Relaxed structures from a DFT study of an O vacancy in a stack of monoclinic HfO2(010) between Mo(110) electrodes

They can include metastable forms and reference structures, such as a clean host or a free molecule. Learned potentials proposed many of the starting structures, and made any amorphous part.

A periodic cell (Hf56Mo75O111), relaxed in r2SCAN:
242
Lattice="10.59 0 0 -1.6816 10.0883 0 0.6864 0.2743 29.7696" pbc="T T T"
Mo 3.662 1.611 -0.002
Mo 1.24 3.595 0.025
Mo 6.808 7.621 0.019
Mo 9.14 2.897 0.061
Mo 1.398 6.318 0.114
Mo 1.693 8.901 0.066
Mo 9.001 0.206 0.167
Mo 6.682 5.012 0.158
Mo 4.956 0.587 2.137
Mo 7.61 1.237 2.17
Mo -0.204 1.921 2.237
Mo 2.459 2.597 2.195
Mo 5.164 3.268 2.155
Mo 7.913 3.96 2.183
Mo -0.032 4.603 2.202
Mo 2.731 5.295 2.152
Mo 5.399 5.942 2.182
Mo 8.155 6.681 2.207
Mo 0.253 7.266 2.199
Mo 3.017 7.987 2.153
Mo 5.7 8.651 2.17
Mo 8.44 9.342 2.206
Mo 0.542 9.995 2.18
Mo 8.861 0.242 4.417
Mo 0.988 0.915 4.4
Mo 3.7 1.596 4.373
Mo 6.413 2.271 4.375
Mo 9.11 2.935 4.411
Mo 1.242 3.607 4.394
Mo 3.95 4.284 4.373
Mo 6.659 4.963 4.403
Mo 9.376 5.618 4.428
Mo 1.49 6.279 4.381
Mo 4.215 6.972 4.383
Mo 6.931 7.64 4.384
Mo -0.956 8.318 4.435
Mo 1.763 8.982 4.364
Mo 4.467 9.661 4.396
Mo 2.958 7.954 6.537
Mo 4.937 0.556 6.578
Mo 7.648 1.259 6.588
Mo 10.346 1.913 6.635
Mo 2.514 2.613 6.575
Mo 5.192 3.278 6.595
Mo 7.897 3.951 6.636
Mo 0.009 4.621 6.62
Mo 2.711 5.286 6.577
Mo 5.453 5.98 6.612
Mo 0.281 7.324 6.61
Mo 5.684 8.651 6.642
Mo 8.398 9.317 6.642
Mo 0.544 10.023 6.609
Mo 8.117 6.629 6.687
Mo 1.087 0.918 8.698
Mo 6.355 2.25 8.683
Mo 9.144 2.863 8.75
Mo 4.022 7.028 8.66
Mo 1.774 8.967 8.698
Mo 8.773 0.197 8.819
Mo 1.379 3.546 8.754
Mo 3.917 4.34 8.804
Mo 9.488 5.612 8.762
Mo -0.943 8.316 8.801
Mo 4.531 9.713 8.775
Mo 3.795 1.671 8.854
Mo 6.45 5.042 8.884
Mo 1.404 6.18 8.93
Mo 7.012 7.634 8.919
O 3.475 8.569 10.27
O 6.801 3.498 10.376
O 9.409 4.221 10.381
O 0.451 9.169 10.385
O 8.98 1.495 10.576
O 6.716 6.284 10.676
O 3.586 1.434 10.849
O 1.447 6.467 10.978
Hf 0.008 2.653 11.295
Hf 5.033 7.437 11.257
Hf 5.237 2.541 11.406
Hf -0.321 7.413 11.392
Hf 2.66 4.931 11.599
Hf 7.896 4.769 11.72
Hf 2.1 9.722 11.73
Hf 7.428 9.94 11.793
O 5.561 0.742 12.295
O 0.231 0.854 12.298
O 4.423 5.868 12.31
O 9.639 5.847 12.45
O 1.333 3.548 12.62
O 6.01 8.616 12.663
O 3.971 3.47 12.809
O 8.642 8.49 12.799
O 9.255 3.39 12.859
O 6.599 3.484 12.859
O 3.344 8.416 12.936
O 0.719 8.471 12.856
O 2.882 0.783 13.287
O 7.126 5.909 13.266
O 1.96 5.817 13.402
Hf 0.149 4.861 13.902
Hf 5.38 4.884 13.894
Hf 4.685 9.832 13.885
Hf -0.572 9.866 13.874
Hf 2.764 2.557 14.294
Hf 8.031 2.594 14.331
Hf 7.294 7.632 14.314
Hf 2.008 7.6 14.359
O 6.319 1.513 14.916
O 1.003 1.551 14.897
O 5.42 6.655 14.913
O 0.151 6.601 14.962
O 8.702 9.013 15.345
O 1.53 3.947 15.433
O 4.176 3.968 15.353
O 9.478 3.98 15.368
O 3.403 9.027 15.416
O 6.061 9.01 15.411
O 6.812 3.975 15.459
O 0.741 9.016 15.465
O 8.963 1.535 15.801
O 3.661 1.56 15.84
O 8.107 6.592 15.841
O 2.819 6.595 15.928
Hf 0.131 2.584 16.46
Hf 5.428 2.576 16.468
Hf -0.693 7.633 16.489
Hf 4.599 7.623 16.507
Hf 2.84 4.818 16.92
Hf 8.134 4.835 16.916
Hf 2.021 9.883 16.917
Hf 7.317 9.884 16.898
O 5.464 0.839 17.55
O 10.763 0.828 17.52
O 4.63 5.852 17.539
O 9.902 5.872 17.55
O 1.423 3.444 17.945
O 5.886 8.498 17.947
O 4.078 3.439 18.037
O 6.721 3.441 17.955
O 9.369 3.436 18.013
O 0.594 8.488 17.964
O 8.526 8.493 18.02
O 3.24 8.498 18.062
O 2.819 0.83 18.443
O 8.107 0.828 18.421
O 7.259 5.874 18.439
O 1.983 5.862 18.461
Hf 0.206 4.841 19.068
Hf 5.5 4.834 19.077
Hf -0.633 9.887 19.063
Hf 4.659 9.883 19.077
Hf 2.788 2.58 19.513
Hf 8.088 2.58 19.494
Hf 1.944 7.622 19.518
Hf 7.237 7.624 19.502
O 6.324 1.543 20.147
O 1.024 1.551 20.118
O 0.175 6.596 20.131
O 5.462 6.594 20.137
O 9.505 3.976 20.519
O 8.661 9.011 20.516
O 1.572 3.978 20.63
O 4.217 3.974 20.561
O 6.865 3.972 20.622
O 0.717 9.019 20.631
O 3.37 9.017 20.561
O 6.012 9.008 20.634
O 8.979 1.542 21.004
O 8.11 6.587 21.029
O 3.665 1.558 21.052
O 2.816 6.592 21.065
Hf 0.154 2.597 21.654
Hf 5.452 2.588 21.667
Hf -0.717 7.633 21.657
Hf 4.585 7.613 21.686
Hf 2.874 4.842 22.123
Hf 8.151 4.835 22.095
Hf 2.008 9.878 22.099
Hf 7.297 9.883 22.075
O 5.463 0.837 22.733
O 10.769 0.816 22.679
O 4.654 5.855 22.741
O 9.932 5.857 22.69
O 6.76 3.439 23.131
O 9.394 3.42 23.136
O 1.477 3.47 23.134
O 0.554 8.511 23.143
O 3.2 8.492 23.237
O 5.838 8.486 23.173
O 8.489 8.474 23.171
O 4.121 3.453 23.261
O 8.107 0.788 23.611
O 2.888 0.786 23.686
O 2.029 5.887 23.692
O 7.298 5.871 23.675
Hf 0.219 4.874 24.232
Hf -0.701 9.899 24.243
Hf 5.544 4.823 24.298
Hf 4.598 9.896 24.265
Hf 2.856 2.562 24.687
Hf 8.176 2.552 24.656
Hf 1.857 7.66 24.712
Hf 7.191 7.655 24.687
O 1.084 1.6 25.169
O 0.095 6.643 25.245
O 6.421 1.499 25.363
O 5.413 6.588 25.353
O 9.533 4 25.571
O 8.528 9.066 25.642
O 6.942 3.886 25.785
O 4.317 4.03 25.836
O 3.237 9.059 25.772
O 1.627 3.932 25.899
O 0.567 8.983 25.873
O 5.88 8.985 25.89
O 9.252 1.49 26.091
O 3.886 1.671 26.244
O 2.694 6.653 26.335
O 7.997 6.685 26.309
Hf 4.453 7.661 26.804
Hf 0.352 2.561 26.894
Hf 9.738 7.687 26.87
Hf 5.698 2.558 26.994
Hf 8.3 4.83 27.16
Hf 2.973 4.853 27.2
Hf 1.568 10.141 27.237
Hf 7.004 10.056 27.219
O 1.512 1.025 27.607
O 10.049 5.829 27.629
O 7.218 1.322 27.916
O 9.352 3.262 27.926
O 4.547 5.992 28.056
O 6.656 4.101 28.292
O 8.526 9.06 28.305
O 4.966 0.347 28.387
Mo 1.717 1.288 29.64
Mo 10.067 6.016 29.621
Mo 5.046 9.989 29.559
Mo 4.579 4.487 29.665
Mo 4.995 7.296 29.713
Mo -0.278 8.577 29.702
Mo 7.182 2.495 29.756

A periodic cell (Hf56Mo75O111), relaxed in r2SCAN:
242
Lattice="10.59 0 0 -1.6816 10.0883 0 0.6864 0.2743 29.7696" pbc="T T T"
Mo 1.191 3.621 0.017
Mo 6.769 7.653 0.015
Mo 9.111 2.928 0.052
Mo 6.637 5.045 0.14
Mo 1.358 6.36 0.11
Mo 1.666 8.937 0.06
Mo 8.969 0.235 0.163
Mo 4.904 0.627 2.139
Mo 2.686 5.333 2.148
Mo 7.56 1.272 2.164
Mo -0.25 1.961 2.235
Mo 2.411 2.635 2.189
Mo 5.116 3.311 2.15
Mo 7.867 4 2.167
Mo -0.077 4.646 2.196
Mo 5.358 5.981 2.182
Mo 8.106 6.72 2.201
Mo 0.209 7.309 2.196
Mo 2.973 8.025 2.151
Mo 5.652 8.689 2.164
Mo 8.393 9.375 2.202
Mo 0.493 10.035 2.173
Mo 8.801 0.284 4.408
Mo 0.928 0.962 4.387
Mo 3.637 1.636 4.364
Mo 6.358 2.324 4.357
Mo 9.047 2.985 4.396
Mo 1.187 3.661 4.384
Mo 3.892 4.331 4.37
Mo 6.602 5.016 4.397
Mo 9.317 5.668 4.413
Mo 1.439 6.334 4.384
Mo 4.165 7.018 4.391
Mo 6.873 7.684 4.385
Mo -1.014 8.367 4.432
Mo 1.71 9.029 4.365
Mo 4.408 9.698 4.393
Mo 4.879 0.63 6.554
Mo 7.564 1.289 6.569
Mo 10.277 1.973 6.605
Mo 2.445 2.673 6.573
Mo 5.12 3.326 6.591
Mo 7.836 4.004 6.602
Mo -0.048 4.688 6.605
Mo 2.663 5.343 6.571
Mo 5.403 6.027 6.622
Mo 0.216 7.365 6.595
Mo 2.902 8.001 6.564
Mo 8.311 9.359 6.633
Mo 0.463 10.068 6.598
Mo 8.081 6.697 6.699
Mo 5.616 8.709 6.65
Mo 1.644 9.114 8.566
Mo 0.89 1.006 8.671
Mo 6.294 2.284 8.654
Mo 9.021 2.98 8.661
Mo 1.33 3.6 8.714
Mo 3.998 7.056 8.713
Mo 8.704 0.348 8.809
Mo 3.887 4.351 8.802
Mo 9.456 5.643 8.752
Mo 4.429 9.727 8.773
Mo 3.711 1.692 8.917
Mo 6.468 5.049 8.868
Mo 1.411 6.237 8.884
Mo 6.95 7.68 8.922
Mo -1.067 8.43 8.955
O 6.818 3.467 10.373
O 9.472 4.117 10.392
O 3.685 8.548 10.435
O 0.682 9 10.427
O 6.76 6.23 10.657
O 8.838 1.228 10.906
O 3.624 1.392 10.911
O 1.514 6.374 10.943
Hf -0.078 2.444 11.271
Hf 5.147 7.443 11.325
Hf 5.297 2.484 11.421
Hf -0.22 7.338 11.428
Hf 7.854 9.502 11.391
Hf 2.701 4.842 11.537
Hf 7.935 4.749 11.656
Hf 2.216 9.638 11.676
O 0.346 0.679 12.281
O 5.7 0.711 12.331
O 4.451 5.829 12.289
O 9.694 5.724 12.43
O 1.329 3.462 12.538
O 6.186 8.768 12.663
O 4.009 3.433 12.797
O 8.827 8.288 12.845
O 9.27 3.261 12.895
O 6.639 3.478 12.881
O 0.842 8.418 12.869
O 3.45 8.342 12.992
O 7.147 5.907 13.231
O 2.995 0.716 13.322
O 2.006 5.743 13.387
Hf 0.214 4.786 13.853
Hf 5.384 4.891 13.854
Hf 4.666 9.721 13.932
Hf -0.461 9.802 13.869
Hf 2.82 2.497 14.264
Hf 7.365 7.612 14.297
Hf 8.044 2.767 14.422
Hf 2.046 7.513 14.364
O 1.07 1.5 14.886
O 6.453 1.48 14.885
O 5.447 6.671 14.883
O 0.197 6.54 14.955
O 4.226 3.933 15.339
O 8.753 8.999 15.332
O 1.573 3.894 15.417
O 9.504 3.997 15.382
O 3.439 8.986 15.432
O 6.116 9.023 15.369
O 6.845 4.018 15.493
O 0.802 8.949 15.481
O 9.031 1.501 15.689
O 3.731 1.522 15.83
O 8.142 6.582 15.846
O 2.868 6.547 15.939
Hf 0.178 2.553 16.431
Hf 5.459 2.546 16.474
Hf -0.646 7.605 16.475
Hf 4.642 7.572 16.524
Hf 2.877 4.767 16.913
Hf 2.053 9.85 16.929
Hf 7.362 9.874 16.877
Hf 8.178 4.854 16.967
O 5.502 0.812 17.539
O 10.789 0.818 17.507
O 4.68 5.808 17.529
O 9.936 5.865 17.567
O 1.459 3.416 17.93
O 5.926 8.482 17.925
O 4.121 3.398 18.026
O 6.754 3.427 17.954
O 9.406 3.413 17.998
O 0.624 8.465 17.966
O 8.558 8.484 18.006
O 3.277 8.469 18.055
O 2.846 0.811 18.429
O 8.137 0.821 18.383
O 2.027 5.83 18.454
O 7.29 5.866 18.459
Hf 0.249 4.813 19.073
Hf 5.531 4.811 19.095
Hf -0.606 9.866 19.061
Hf 4.695 9.862 19.076
Hf 2.815 2.556 19.514
Hf 8.121 2.561 19.489
Hf 1.972 7.595 19.518
Hf 7.269 7.623 19.507
O 1.051 1.532 20.111
O 6.354 1.524 20.136
O 0.21 6.57 20.131
O 5.485 6.586 20.128
O 9.532 3.957 20.507
O 3.394 8.999 20.548
O 8.688 8.996 20.506
O 1.6 3.956 20.62
O 4.241 3.955 20.552
O 6.892 3.954 20.615
O 0.741 9 20.621
O 6.039 8.999 20.619
O 3.692 1.537 21.04
O 9.005 1.52 20.989
O 8.134 6.574 21.022
O 2.84 6.573 21.06
Hf 0.174 2.583 21.655
Hf 5.475 2.569 21.668
Hf -0.694 7.616 21.657
Hf 4.604 7.599 21.687
Hf 2.893 4.829 22.13
Hf 8.17 4.823 22.1
Hf 2.025 9.861 22.101
Hf 7.315 9.872 22.081
O 5.481 0.82 22.723
O 10.784 0.803 22.672
O 4.672 5.84 22.732
O 9.949 5.842 22.684
O 6.774 3.427 23.122
O 9.409 3.403 23.127
O 1.491 3.461 23.123
O 0.569 8.5 23.135
O 3.216 8.477 23.227
O 5.854 8.479 23.16
O 8.507 8.46 23.157
O 4.137 3.437 23.254
O 8.12 0.781 23.602
O 2.902 0.778 23.673
O 2.045 5.878 23.685
O 7.311 5.861 23.665
Hf 0.235 4.864 24.238
Hf -0.686 9.889 24.246
Hf 5.557 4.81 24.304
Hf 4.61 9.886 24.27
Hf 8.184 2.543 24.659
Hf 2.867 2.553 24.689
Hf 7.204 7.648 24.685
Hf 1.868 7.651 24.714
O 1.092 1.594 25.16
O 0.106 6.635 25.24
O 5.423 6.58 25.343
O 6.428 1.49 25.361
O 9.534 3.997 25.561
O 8.539 9.059 25.625
O 6.945 3.881 25.771
O 4.316 4.026 25.831
O 3.25 9.05 25.758
O 1.628 3.93 25.883
O 0.577 8.978 25.865
O 5.89 8.976 25.877
O 9.254 1.484 26.088
O 3.883 1.663 26.239
O 2.696 6.647 26.329
O 8 6.684 26.3
Hf 4.457 7.654 26.798
Hf 0.351 2.563 26.892
Hf 9.739 7.692 26.871
Hf 5.691 2.557 27.001
Hf 2.966 4.847 27.205
Hf 8.297 4.831 27.157
Hf 6.979 10.064 27.228
Hf 1.55 10.14 27.25
O 1.501 1.028 27.602
O 10.043 5.836 27.627
O 7.212 1.341 27.919
O 9.347 3.264 27.913
O 4.536 5.995 28.053
O 6.654 4.112 28.267
O 8.502 9.075 28.296
O 4.948 0.39 28.382
Mo 1.686 1.313 29.639
Mo 10.025 6.04 29.622
Mo 5.016 10.015 29.555
Mo 4.527 4.536 29.689
Mo 4.951 7.33 29.702
Mo -0.32 8.6 29.694
Mo 4.319 1.926 29.759
Mo 7.135 2.531 29.759

A periodic cell (Hf56Mo75O111, net moment 1 μB), relaxed in r2SCAN:
242
Lattice="10.59 0 0 -1.6816 10.0883 0 0.6864 0.2743 29.7696" pbc="T T T"
Mo 1.193 3.597 0.021
Mo 6.764 7.63 0.019
Mo 9.103 2.904 0.057
Mo 6.634 5.02 0.148
Mo 1.348 6.333 0.117
Mo 1.652 8.909 0.068
Mo 8.962 0.215 0.169
Mo 4.901 0.6 2.139
Mo 7.554 1.246 2.169
Mo -0.256 1.933 2.24
Mo 2.407 2.607 2.192
Mo 5.114 3.283 2.158
Mo 7.862 3.974 2.177
Mo -0.084 4.616 2.204
Mo 2.681 5.304 2.151
Mo 5.353 5.954 2.186
Mo 8.102 6.69 2.208
Mo 0.202 7.279 2.205
Mo 2.967 7.995 2.157
Mo 5.648 8.662 2.17
Mo 8.388 9.348 2.207
Mo 0.489 10.005 2.177
Mo 8.796 0.254 4.413
Mo 0.923 0.934 4.392
Mo 3.633 1.604 4.367
Mo 6.353 2.291 4.363
Mo 9.041 2.954 4.409
Mo 1.183 3.628 4.39
Mo 3.887 4.298 4.372
Mo 6.6 4.981 4.41
Mo 9.31 5.632 4.424
Mo 1.432 6.297 4.393
Mo 4.156 6.983 4.392
Mo 6.869 7.651 4.386
Mo -1.018 8.334 4.438
Mo 1.707 8.998 4.364
Mo 4.404 9.669 4.396
Mo 4.875 0.59 6.554
Mo 7.567 1.261 6.578
Mo 10.269 1.941 6.617
Mo 2.443 2.643 6.576
Mo 5.114 3.287 6.595
Mo 7.832 3.967 6.636
Mo -0.058 4.648 6.623
Mo 2.654 5.308 6.58
Mo 5.397 5.989 6.62
Mo 0.215 7.335 6.598
Mo 2.897 7.965 6.566
Mo 5.605 8.665 6.64
Mo 8.309 9.322 6.631
Mo 0.461 10.034 6.599
Mo 8.068 6.654 6.714
Mo 1.641 9.076 8.579
Mo 0.916 0.962 8.653
Mo 6.282 2.241 8.659
Mo 9.052 2.901 8.748
Mo 1.317 3.555 8.738
Mo 3.998 7.023 8.712
Mo 8.683 0.268 8.763
Mo 3.885 4.339 8.802
Mo 9.464 5.628 8.753
Mo 4.435 9.685 8.775
Mo 3.711 1.658 8.908
Mo 6.395 5.005 8.906
Mo 1.391 6.208 8.901
Mo 6.95 7.626 8.929
Mo -1.08 8.411 8.953
O 6.859 3.446 10.354
O 9.47 4.185 10.379
O 3.661 8.505 10.416
O 0.67 9.015 10.427
O 8.961 1.356 10.662
O 6.756 6.197 10.656
O 3.61 1.41 10.899
O 1.49 6.384 10.949
Hf -0.008 2.54 11.317
Hf 5.148 7.446 11.34
Hf 5.287 2.514 11.409
Hf -0.242 7.377 11.443
Hf 7.804 9.603 11.415
Hf 2.707 4.886 11.579
Hf 7.948 4.739 11.709
Hf 2.227 9.659 11.691
O 0.359 0.737 12.24
O 5.68 0.735 12.285
O 4.463 5.84 12.307
O 9.693 5.759 12.451
O 1.358 3.507 12.591
O 6.203 8.728 12.616
O 4.016 3.447 12.807
O 8.829 8.36 12.827
O 9.273 3.293 12.86
O 6.636 3.486 12.862
O 0.852 8.445 12.868
O 3.487 8.388 12.984
O 7.157 5.924 13.231
O 2.991 0.746 13.324
O 2.019 5.79 13.397
Hf 0.217 4.832 13.896
Hf 5.411 4.887 13.884
Hf -0.464 9.837 13.87
Hf 4.746 9.833 13.91
Hf 2.82 2.525 14.284
Hf 7.371 7.635 14.298
Hf 8.045 2.645 14.376
Hf 2.085 7.576 14.362
O 1.042 1.535 14.867
O 6.338 1.521 14.933
O 5.471 6.671 14.895
O 0.215 6.579 14.961
O 4.218 3.962 15.349
O 8.762 9.015 15.334
O 1.576 3.924 15.432
O 9.516 3.982 15.365
O 3.465 9.03 15.432
O 6.13 9.021 15.382
O 6.845 3.997 15.474
O 0.808 8.988 15.473
O 9.007 1.527 15.783
O 8.158 6.59 15.831
O 3.687 1.561 15.87
O 2.875 6.583 15.938
Hf 0.176 2.572 16.446
Hf 5.453 2.579 16.486
Hf -0.638 7.623 16.478
Hf 4.652 7.609 16.508
Hf 2.879 4.802 16.921
Hf 8.178 4.844 16.93
Hf 2.067 9.875 16.928
Hf 7.369 9.882 16.893
O 10.809 0.823 17.51
O 4.68 5.838 17.532
O 5.499 0.84 17.561
O 9.942 5.87 17.552
O 1.459 3.435 17.942
O 5.931 8.497 17.933
O 4.112 3.435 18.044
O 6.758 3.44 17.96
O 9.407 3.43 18.005
O 0.635 8.482 17.965
O 8.57 8.488 18.015
O 3.286 8.487 18.065
O 8.148 0.824 18.414
O 7.296 5.875 18.441
O 2.857 0.819 18.453
O 2.023 5.853 18.46
Hf 0.243 4.833 19.069
Hf 5.534 4.831 19.087
Hf -0.596 9.879 19.064
Hf 4.697 9.878 19.079
Hf 2.816 2.573 19.516
Hf 8.122 2.576 19.491
Hf 1.978 7.615 19.517
Hf 7.273 7.627 19.5
O 1.05 1.546 20.116
O 6.357 1.538 20.147
O 0.207 6.589 20.13
O 5.492 6.596 20.133
O 9.534 3.971 20.513
O 8.691 9.008 20.512
O 1.6 3.972 20.628
O 4.245 3.97 20.562
O 6.894 3.969 20.62
O 0.745 9.011 20.63
O 3.398 9.014 20.56
O 6.042 9.005 20.629
O 9.005 1.537 21.002
O 8.138 6.584 21.025
O 3.69 1.555 21.054
O 2.843 6.587 21.064
Hf 0.177 2.593 21.653
Hf 5.477 2.582 21.666
Hf -0.691 7.627 21.655
Hf 4.609 7.61 21.685
Hf 2.897 4.839 22.126
Hf 8.174 4.833 22.096
Hf 2.029 9.874 22.101
Hf 7.32 9.881 22.076
O 5.482 0.833 22.732
O 10.79 0.813 22.676
O 4.675 5.852 22.737
O 9.953 5.853 22.687
O 6.779 3.435 23.126
O 9.413 3.416 23.133
O 1.496 3.468 23.131
O 0.571 8.508 23.142
O 3.218 8.487 23.234
O 5.855 8.485 23.169
O 8.508 8.47 23.165
O 4.14 3.449 23.262
O 8.123 0.785 23.608
O 2.905 0.783 23.685
O 2.046 5.885 23.69
O 7.313 5.869 23.668
Hf 0.236 4.87 24.234
Hf -0.687 9.895 24.245
Hf 5.558 4.819 24.299
Hf 4.611 9.892 24.267
Hf 8.187 2.55 24.652
Hf 2.867 2.56 24.686
Hf 1.869 7.658 24.711
Hf 7.204 7.654 24.683
O 1.093 1.598 25.166
O 0.107 6.639 25.246
O 5.424 6.584 25.349
O 6.431 1.498 25.362
O 9.541 3.997 25.567
O 8.539 9.064 25.635
O 6.949 3.887 25.77
O 4.322 4.03 25.838
O 3.25 9.053 25.766
O 1.63 3.932 25.89
O 0.576 8.98 25.87
O 5.89 8.979 25.885
O 9.254 1.488 26.092
O 3.887 1.669 26.247
O 2.698 6.65 26.333
O 8.002 6.685 26.303
Hf 4.459 7.654 26.798
Hf 0.353 2.564 26.892
Hf 9.74 7.688 26.869
Hf 5.699 2.566 26.989
Hf 8.301 4.829 27.155
Hf 2.968 4.85 27.201
Hf 1.553 10.146 27.243
Hf 6.988 10.064 27.223
O 1.494 1.018 27.606
O 10.044 5.833 27.634
O 7.199 1.32 27.92
O 9.347 3.259 27.918
O 4.538 5.988 28.057
O 6.663 4.098 28.267
O 8.497 9.061 28.307
O 4.941 0.349 28.398
Mo 1.681 1.294 29.641
Mo 10.023 6.023 29.63
Mo 5.011 9.993 29.561
Mo 4.518 4.513 29.692
Mo 4.949 7.307 29.71
Mo -0.326 8.584 29.703
Mo 4.319 1.902 29.766
Mo 7.13 2.509 29.76
